Relaxed structures: amorphous Ge29As25Se46

A learned potential made each cell by melting and quenching, and DFT then relaxed it at 0 K.

A cell of the glass, with its volume free (As24Ge28Se45), relaxed in r2SCAN+rVV10:
97
Lattice="14.0755 0 0 0 14.0755 0 0 0 14.0755" pbc="T T T"
Ge 9.635 7.165 0.35
As 6.928 1.925 0.721
Se 8.935 10.586 0.675
Ge 13.249 1.095 0.895
As 1.904 5.93 0.929
Ge 6.878 9.442 0.936
Ge 0.23 12.015 0.881
Se 7.285 7.078 0.956
Se 13.915 7.113 1.08
Ge 9.367 1.828 1.426
Se 13.695 3.398 1.411
Se 3.407 7.76 1.47
Se 2.842 1.545 1.803
Se 2.523 11.75 1.982
Se 10.852 6.923 2.359
As 6.251 3.536 2.494
Se 13.365 13.63 2.738
Se 9.403 13.875 2.673
Se 5.75 10.291 2.847
Se 5.734 13.762 2.936
Ge 1.392 3.095 2.963
Se 13.549 9.724 3.245
Ge 4.729 1.782 3.27
Se 9.778 3.383 3.259
Se 2.584 5.095 3.337
Ge 8.85 6.294 3.591
Ge 1.84 13.538 3.637
Ge 1.964 9.928 3.759
As 7.712 0.242 4.269
As 7.729 2.829 4.347
Se 9.096 9.132 4.445
Ge 6.828 9.765 4.89
Se 0.471 2.262 4.969
Ge 13.292 10.894 5.227
Se 11.458 12.382 5.208
Se 4.392 1.93 5.595
As 3.838 4.296 5.608
Se 10.55 5.964 5.585
Se 1.397 11.761 5.622
As 5.585 7.902 5.916
Se 6.481 11.843 6.045
Ge 1.551 3.93 6.326
As 14 5.897 6.287
Ge 9.514 7.935 6.513
Se 1.171 7.997 6.508
As 9.518 0.166 7.006
As 7.39 6.789 7.145
Se 11.831 3.209 7.25
Ge 9.382 4.275 7.183
Ge 13.296 9.398 7.157
As 10.264 11.881 7.243
As 4.365 9.442 7.457
As 3.459 6.135 8.097
Se 11.115 8.774 8.051
Se 13.426 0.022 8.189
As 6.247 10.851 8.229
Ge 11.35 1.108 8.309
Se 1.471 2.877 8.458
As 13.752 6.334 8.698
Se 5.267 4.711 8.915
Ge 12.162 12.216 8.873
Se 7.076 1.975 9.073
Se 4.816 12.576 9.141
Se 13.791 10.501 9.224
As 8.324 13.98 9.193
Ge 12.211 4.565 9.266
Se 10.042 5.616 9.253
Ge 1.655 5.049 9.406
Ge 6.321 6.839 9.383
As 4.205 8.105 9.494
As 10.221 0.824 10.526
Se 3.751 1.628 10.963
Se 11.249 12.783 11.022
Se 12.595 3.267 11.145
Ge 6.099 1.815 11.294
Ge 8.603 4.591 11.258
Ge 5.692 12.274 11.342
Se 7.575 6.866 11.359
Se 6.765 10.156 11.37
Se 12.28 7.152 11.577
As 1.747 5.115 11.844
As 4.043 6.009 11.926
Se 1.568 9.191 12.192
Se 7.211 13.932 12.169
As 2.63 2.881 12.703
Ge 12.476 5.059 12.948
As 6.598 3.591 12.966
As 9.999 9.204 13.023
Ge 13.632 8.324 13.133
Se 4.142 11.991 13.096
Ge 3.472 8.066 13.199
Ge 5.217 9.843 13.192
Se 0.534 0.019 13.435
Se 9.887 4.963 13.423
As 4.382 4.355 13.75
Se 12.146 10.104 13.792
Se 11.085 1.313 13.91

A cell of the glass, with its volume free (As26Ge30Se47), relaxed in r2SCAN+rVV10:
103
Lattice="14.317 0 0 0 14.317 0 0 0 14.317" pbc="T T T"
As 12.314 9.747 0.031
As 11.814 4.046 0.347
Ge 4.277 2.019 0.41
Ge 9.323 4.129 0.616
Ge 1.865 1.796 0.785
Ge 7.603 1.007 0.889
Ge 10.144 10.717 0.912
Se 13.602 11.647 0.864
Se 5.062 4.126 1.09
Se 12.212 1.785 1.229
Se 8.529 6.342 1.293
As 1.043 6.174 1.543
As 5.956 8.388 1.555
As 10.654 13.048 1.58
As 4.7 10.454 1.931
Se 5.153 0.545 2.079
As 2.357 9.756 2.054
As 1.326 3.792 2.207
Se 8.356 13.291 2.179
Se 8.533 2.756 2.341
As 10.323 7.385 2.636
Se 1.559 0.343 2.669
Se 9.302 9.553 2.829
Ge 2.609 7.522 3.035
Se 4.886 6.952 3.165
Se 13.106 8.646 3.266
As 3.26 3.634 3.716
As 12.452 4.74 3.664
Ge 14.069 6.503 3.67
As 3.514 1.117 3.836
As 14.089 2.873 3.965
Se 0.762 11.602 4.641
Se 7.669 5.576 4.66
Se 6.123 10.771 5.031
As 9.57 6.967 5.072
As 1.617 6.78 5.233
Ge 13.62 9.809 5.28
Se 1.561 3.425 5.51
Se 11.447 10.753 5.546
Ge 11.164 5.11 5.678
Se 12.448 0.083 5.753
Se 9.928 3.108 6.019
Se 8.95 13.214 6.049
As 4.51 12.153 6.174
Se 4.967 3.984 6.554
Se 1.684 0.202 6.702
Ge 6.446 5.84 6.718
As 0.909 8.576 6.721
Ge 7.594 11.392 6.765
Ge 1.239 12.203 6.883
Ge 11.638 1.864 7.124
Ge 12.006 12.447 7.106
Se 5.266 7.885 7.163
As 5.839 0.263 7.381
Se 8.914 9.489 7.464
Se 13.554 3.108 7.761
Ge 12.487 5.243 7.786
As 3.065 10.937 7.837
Ge 10.003 13.29 8.225
Ge 3.473 0.26 8.286
Ge 0.016 6.871 8.294
As 5.985 12.323 8.34
Se 13.797 11.749 8.418
Ge 7.203 8.202 8.545
As 7.784 5.753 8.789
Ge 5.163 3.334 8.865
Se 2.062 5.815 8.949
Se 10.602 1.086 9.091
Se 6.827 1.689 9.107
Se 3.019 2.353 9.357
Se 10.927 5.273 9.61
Se 3.052 12.612 9.666
Se 8.416 12.823 9.959
Se 5.785 5.249 10.146
Se 13.586 8.001 10.246
Se 10.867 9.715 10.415
Se 6.794 9.322 10.609
Ge 8.761 10.648 11.03
Ge 12.457 6.117 11.216
As 1.672 6.108 11.342
Se 0.196 11.051 11.414
Se 14.173 4.573 11.78
Ge 2.693 0.194 11.898
Se 11.812 13.17 11.952
Se 3.306 4.519 12.098
Ge 12.198 10.841 12.107
Se 4.8 1.278 12.579
As 3.769 9.044 12.619
Se 8.206 4.449 12.846
Ge 8.792 6.869 13.012
Se 9.374 1.313 13.097
Se 6.323 12.451 13.133
Se 0.772 1.178 13.162
As 11.787 2.037 13.222
Se 11.379 6.732 13.227
Ge 8.488 11.428 13.374
Ge 10.035 13.361 13.511
As 5.362 7.485 13.609
Ge 0.99 11.072 13.624
Ge 4.582 11.002 13.862
Se 2.789 12.669 13.896
As 1.817 8.84 14.12
Ge 3.584 5.759 14.234

A cell of the glass, with its volume free (As24Ge28Se45), relaxed in r2SCAN+rVV10:
97
Lattice="13.8511 0 0 0 13.8511 0 0 0 13.8511" pbc="T T T"
Ge 7.666 5.986 -0.001
Se 13.524 0.996 0.245
Se 13.686 10.714 0.151
Se 9.66 1.191 0.305
Se 5.379 5.813 0.649
Ge 2.518 3.406 0.77
Ge 1.894 9.573 1.035
Se 1.12 7.318 1.304
Se 9.485 11.085 1.314
Ge 12.678 7.846 1.628
Ge 10.828 13.186 1.758
Se 6.642 2.624 2.031
As 8.9 4.993 1.961
Ge 4.417 3.48 2.373
Se 0.842 3.902 2.416
Se 11.247 5.852 2.37
Se 6.022 12.532 2.439
Ge 13.494 1.845 2.467
Se 5.056 8.911 2.837
Ge 5.643 6.623 2.87
Se 11.278 2.456 3.098
As 8.79 8.383 3.16
Ge 8.22 11.777 3.183
Se 1.71 11.042 3.422
Ge 6.012 0.778 3.465
As 13.227 12.015 3.605
Se 3.725 1.528 3.741
Se 9.486 13.648 3.812
As 7.84 6.185 3.868
Se 12.686 8.663 3.862
Se 4.111 5.213 3.989
As 0.684 0.237 4.076
Ge 10.712 7.358 4.256
Ge 5.887 9.364 5.045
As 8.253 9.997 4.96
Ge 8.234 2.88 5.184
Ge 11.812 2.784 5.391
Se 2.312 7.994 5.467
Se 6.84 0.786 5.675
Ge 2.442 10.377 5.656
Se 12.567 11.281 5.79
Se 4.685 11.218 5.869
As 13.559 1.211 6.078
Se 12.74 4.895 6.064
Ge 4.496 2.222 6.216
Se 2.276 3.956 6.393
Se 5.827 7.411 6.435
As 10.97 6.398 6.574
Se 10.047 2.028 6.68
Se 7.144 4.211 6.992
Se 3.093 0.371 7.095
Ge 12.613 13.114 7.319
As 3.617 7.765 7.476
Ge 1.451 2.049 7.836
Ge 9.142 5.095 7.844
Ge 1.707 10.921 8.007
Ge 2.967 5.395 8.201
As 10.326 12.789 8.168
Se 0.676 8.794 8.42
Se 8.409 7.05 9.037
As 11.07 10.616 9.085
As 0.456 12.75 9.083
As 10.441 3.556 9.303
As 3.829 10.693 9.346
Se 0.973 5.481 9.552
Se 4.731 4.803 9.658
Se 8.615 2.051 9.827
Se 11.953 7.33 9.94
As 4.337 2.439 10.041
Se 7.342 10.134 9.951
Se 4.407 12.954 9.982
Ge 10.156 0.248 10.245
As 12.903 11.458 10.643
Ge 0.549 9.419 10.711
As 1.95 1.96 10.754
Se 12.225 1.262 10.938
As 9.804 7.227 10.974
As 9.502 10.453 11.051
Ge 9.953 4.809 11.396
Se 4.231 7.98 11.377
As 0.95 4.074 11.496
As 2.857 10.013 11.54
As 13.339 7.561 11.944
Ge 6.266 9.196 11.881
Se 9.405 12.659 11.98
Se 7.737 4.326 12.167
Ge 4.926 12.776 12.299
As 5.084 2.551 12.427
Se 6.519 0.666 12.492
Se 2.67 5.074 12.907
Ge 2.876 1.574 13.031
Ge 11.568 2.002 13.133
Se 11.554 4.421 13.156
Se 5.798 10.894 13.45
Se 7.895 8.336 13.486
As 11.974 9.141 13.481
Se 3.046 13.194 13.75

A cell of the glass, with its volume free (As26Ge30Se47), relaxed in r2SCAN+rVV10:
103
Lattice="14.2696 0 0 0 14.2696 0 0 0 14.2696" pbc="T T T"
Se 2.784 7.218 0.003
As 13.438 6.586 0.15
Ge 11.497 1.329 0.231
Ge 13.601 2.606 0.168
Se 4.499 0.233 0.324
Se 9.731 2.88 0.535
Ge 1.65 9.866 0.748
Ge 6.711 13.833 0.848
Se 7.84 5.995 0.863
Se 11.373 5.936 1.219
Se 7.122 11.558 1.347
Se 4.042 3.943 1.804
Se 3.669 10.73 1.88
As 8.428 8.022 2.027
As 10.95 8.14 2.034
Ge 2.726 5.891 2.052
Ge 10.883 12.38 2.128
Se 12.007 0.211 2.227
As 2.981 14.212 2.172
Ge 0.301 3.045 2.447
Se 0.1 9.003 2.401
Se 0.469 5.44 2.576
Se 7.797 0.59 2.673
Ge 2.627 2.333 2.93
Ge 8.55 12.58 3.031
Ge 5.651 8.299 3.297
Se 12.114 11.115 3.769
As 9.553 4.481 3.978
Se 3.257 7.2 4.037
Ge 8.564 6.731 4.126
Ge 3.888 11.291 4.166
As 4.41 13.715 4.165
Se 13.117 3.076 4.358
Ge 1.318 8.676 4.37
Se 0.572 13.796 4.438
Se 6.325 6.535 4.866
Se 5.814 10.139 5.105
Se 2.814 2.65 5.286
Ge 7.472 12.19 5.331
Ge 13.33 1.006 5.519
Se 13.729 7.744 5.502
Se 11.057 0.196 5.608
Ge 2.565 0.291 5.556
As 11.171 5.499 5.648
Se 2.101 10.542 5.571
As 10.152 7.804 5.677
Ge 11.289 12.114 5.749
As 7.992 3.997 5.853
As 8.263 1.57 6.224
Se 9.315 11.13 6.636
As 5.891 1.269 6.85
Se 2.443 6.498 7.258
Se 13.129 11.799 7.3
As 9.635 4.853 7.519
As 8.683 7.168 7.598
Se 13.985 1.335 7.732
Ge 0.157 6.974 7.665
As 6.748 13.403 7.673
As 4.453 12.402 7.904
Se 2.751 14.114 7.866
Se 13.354 4.989 8.225
As 12.048 9.723 8.298
As 8.952 1.849 8.642
Se 6.276 4.859 8.583
Ge 6.587 2.503 8.913
Ge 12.534 13.871 8.868
Se 4.171 8.82 9.047
Se 2.681 3.262 9.285
Se 13.996 8.706 9.311
Se 10.323 7.518 9.375
Ge 3.067 6.69 9.526
Se 8.311 14.015 9.554
Se 7.453 10.29 9.677
Ge 2.402 10.807 9.742
Ge 0.442 4.187 10.224
Se 11.282 10.886 10.3
Se 4.321 12.322 10.271
Se 0.237 13.275 10.331
Ge 4.825 5.245 10.405
Ge 9.451 9.381 10.607
As 5.474 1.592 10.903
Ge 5.684 9.191 10.866
Se 1.326 6.43 11.058
Se 11.164 2.183 11.253
As 3.759 3.299 11.418
Se 9.532 5.276 11.575
As 5.951 6.98 12
Se 2.318 9.899 12.036
As 11.151 0.049 12.419
Ge 13.597 13.809 12.426
Ge 9.291 3.077 12.473
Se 12.581 8.089 12.607
As 6.977 2.17 12.774
As 4.551 10.281 12.783
Ge 8.25 6.745 12.908
As 8.803 9.133 12.967
Se 7.703 14.162 12.98
Se 13.527 4.573 13.067
Se 0.861 1.193 13.272
Ge 11.044 9.154 14.024
Se 13.694 11.907 13.957
As 5.032 8.108 14.082
As 11.331 11.631 14.056

A cell of the glass, with its volume free (As24Ge28Se45), relaxed in r2SCAN+rVV10:
97
Lattice="13.8935 0 0 0 13.8935 0 0 0 13.8935" pbc="T T T"
Se 6.997 4.918 0.094
Ge 3.865 2.078 0.241
Se 10.92 5.655 0.185
Se 5.841 0.472 0.429
Ge 9.154 4.066 0.485
Ge 0.056 0.224 0.625
Ge 1.061 10.107 0.94
Ge 3.717 8.284 0.962
Se 11.413 9.757 1.034
Ge 10.878 12.064 1.18
Se 2.207 5.003 1.642
Se 8.556 12.372 1.654
Se 3.298 10.471 1.785
Se 2.528 0.369 1.919
Se 13.013 3.286 1.86
Se 8.443 8.28 2.409
As 13.431 7.299 2.548
Se 12.54 13.133 2.479
Se 5.118 7.121 2.57
As 13.125 9.823 2.668
Se 9.045 3.727 2.82
Se 5.038 2.998 2.972
Ge 3.978 5.137 3.169
Ge 8.181 10.557 3.151
Ge 0.997 3.733 3.28
Ge 11.325 3.725 3.513
Ge 2.864 2.065 3.626
As 5.824 10.638 3.769
As 11.553 6.243 3.957
As 5.68 13.075 4.087
Se 1.195 7.694 4.227
Ge 9.433 7.503 4.402
Se 9.957 11.111 4.585
Se 1.962 11.677 4.811
As 11.339 1.704 4.943
Ge 1.168 5.461 5.089
Se 13.722 1.465 5.195
Se 3.482 5.117 5.536
Se 8.163 5.978 5.641
Ge 3.766 12.993 5.607
Se 3.072 1.362 5.874
Se 7.196 13.362 5.908
As 6.301 9.668 5.959
As 9.893 9.277 6.104
As 12.377 8.933 6.163
Ge 11.9 6.54 6.379
As 4.03 8.846 6.446
Se 11.6 12.844 6.572
As 10.875 3.147 6.899
As 1.088 11.093 6.979
Se 13.809 5.284 7.08
Ge 13.235 0.433 7.377
As 6.64 11.617 7.473
Ge 9.741 5.783 7.565
As 8.847 2.011 7.69
As 4.395 12.468 7.943
As 5.188 7.238 7.968
Ge 9.73 12.996 8.137
As 3.16 10.371 8.2
As 7.684 4.142 8.311
Se 1.08 13.041 8.401
Se 12.978 9.028 8.498
Se 5.339 2.833 8.592
As 12.303 2.204 8.767
Se 3.156 6.428 8.928
As 8.967 7.826 8.934
Se 1.59 3.329 9.376
As 10.259 1.152 9.61
Ge 3.838 4.22 9.667
Se 5.96 8.792 9.698
Ge 10.95 9.017 9.705
Se 10.826 11.466 9.952
Se 11.982 4.909 10.284
As 8.597 4.241 10.555
Ge 0.522 5.316 10.894
Se 7.548 13.592 10.956
Se 13.31 0.544 11.086
As 8.51 6.673 11.088
As 3.988 9.106 11.061
Ge 1.146 1.972 11.408
Se 4.627 11.416 11.498
Ge 9.217 12.001 11.717
Ge 10.843 6.352 11.78
Se 11.852 8.508 11.844
Se 3.206 0.827 11.876
Ge 6.634 3.711 11.943
Se 4.378 4.521 11.957
Se 8.235 9.963 12.33
Ge 7.272 1.397 12.679
Se 0.755 3.76 12.864
Se 10.996 13.016 12.927
Se 5.332 8.241 13.052
Se 0.666 11.833 13.177
Se 9.528 1.957 13.373
Ge 3.173 12.597 13.37
Ge 6.18 10.721 13.505
Se 1.588 7.942 13.825

A cell of the glass, with its volume free (As26Ge30Se47), relaxed in r2SCAN+rVV10:
103
Lattice="14.2088 0 0 0 14.2088 0 0 0 14.2088" pbc="T T T"
Se 7.373 0.602 0.068
Ge 12.259 0.634 0.144
Se 4.266 5.825 0.365
As 2.729 11.593 0.497
As 11.056 3.931 0.592
As 9.821 7.636 0.628
Ge 5.315 1.576 0.741
As 11.215 12.795 1.113
As 12.251 7.788 1.162
As 9.173 9.97 1.211
Se 4.35 9.791 1.431
Se 12.762 2.535 1.538
As 3.118 4.407 1.939
Se 13.021 11.472 1.946
Se 4.236 14.116 1.97
Se 5.409 3.327 2.472
As 6.134 11.241 2.496
Se 8.374 5.871 2.667
Se 7.443 9.251 2.754
As 10.455 4.61 2.884
Se 8.985 1.209 3.207
As 12.228 6.328 3.203
Se 3.195 6.328 3.344
Ge 10.611 13.741 3.295
Se 1.721 12.676 3.902
Ge 4.943 1.287 4.009
Ge 7.522 13.564 4.046
Se 0.524 8.537 4.134
Ge 13.584 12.455 4.072
Se 12.563 0.34 4.39
As 10.832 7.968 4.413
Se 9.459 12.048 4.449
Se 2.743 2.191 4.674
Ge 5.052 11.663 4.823
Ge 1.172 6.218 4.878
Ge 7.995 5.477 4.957
Se 3.666 9.64 4.987
Ge 12.866 8.943 5.493
Ge 2.196 0.115 5.595
As 7.906 3.153 5.553
Se 5.903 6.339 5.673
Se 12.68 11.267 5.916
Se 13.986 3.352 6.026
Se 10.224 2.773 6.114
As 9.916 6.449 6.229
Se 8.228 9.134 6.154
Se 7.65 0.134 6.638
Ge 6.468 10.653 6.747
As 3.908 13.093 6.923
Se 0.459 0.204 7.198
Se 2.323 7.096 7.202
Ge 3.138 9.49 7.281
Ge 10.924 4.558 7.557
Ge 5.54 0.448 7.835
Ge 7.028 3.763 7.758
Se 12.69 8.287 7.794
Ge 13.403 4.412 7.911
Se 4.843 2.706 7.958
As 6.455 6.205 7.984
As 8.632 7.63 7.972
Ge 7.711 12.346 8.067
Ge 0.203 6.739 8.363
Se 1.385 10.67 8.428
Se 9.952 11.554 8.354
Ge 1.961 13.043 8.446
Se 5.217 9.592 8.497
Se 11.541 0.86 8.58
As 8.543 2.504 9.189
Se 9.74 4.561 9.651
Ge 11.083 13.069 9.757
Se 6.423 13.473 9.77
Se 13.781 3.657 10.176
Se 13.167 12.072 10.361
Se 0.451 7.795 10.498
Ge 12.479 1.728 10.557
Se 2.132 14.14 10.555
Se 3.081 5.143 10.904
As 6.851 2.351 10.951
Ge 14.059 14.122 11.238
As 3.219 11.117 11.314
As 7.861 7.833 11.474
As 8.344 10.341 11.483
As 6.734 4.735 11.61
Se 10.735 10.046 11.739
Se 9.803 13.516 11.703
Se 11.653 6.224 11.77
As 4.244 8.865 11.791
Ge 1.563 6.495 12.141
Ge 10.793 1.398 12.443
Ge 10.12 7.872 12.45
Ge 4.534 4.431 12.659
Ge 8.423 2.19 12.805
As 1.373 10.461 12.89
Se 4.205 12.513 13.09
Se 3.816 2.233 13.229
As 2.534 8.312 13.517
Se 8.087 4.399 13.611
Se 0.471 4.905 13.613
Se 6.888 7.389 13.643
Ge 5.754 9.508 13.613
Se 0.224 14.156 13.584
As 7.649 11.077 13.734
Ge 12.496 5.792 13.953
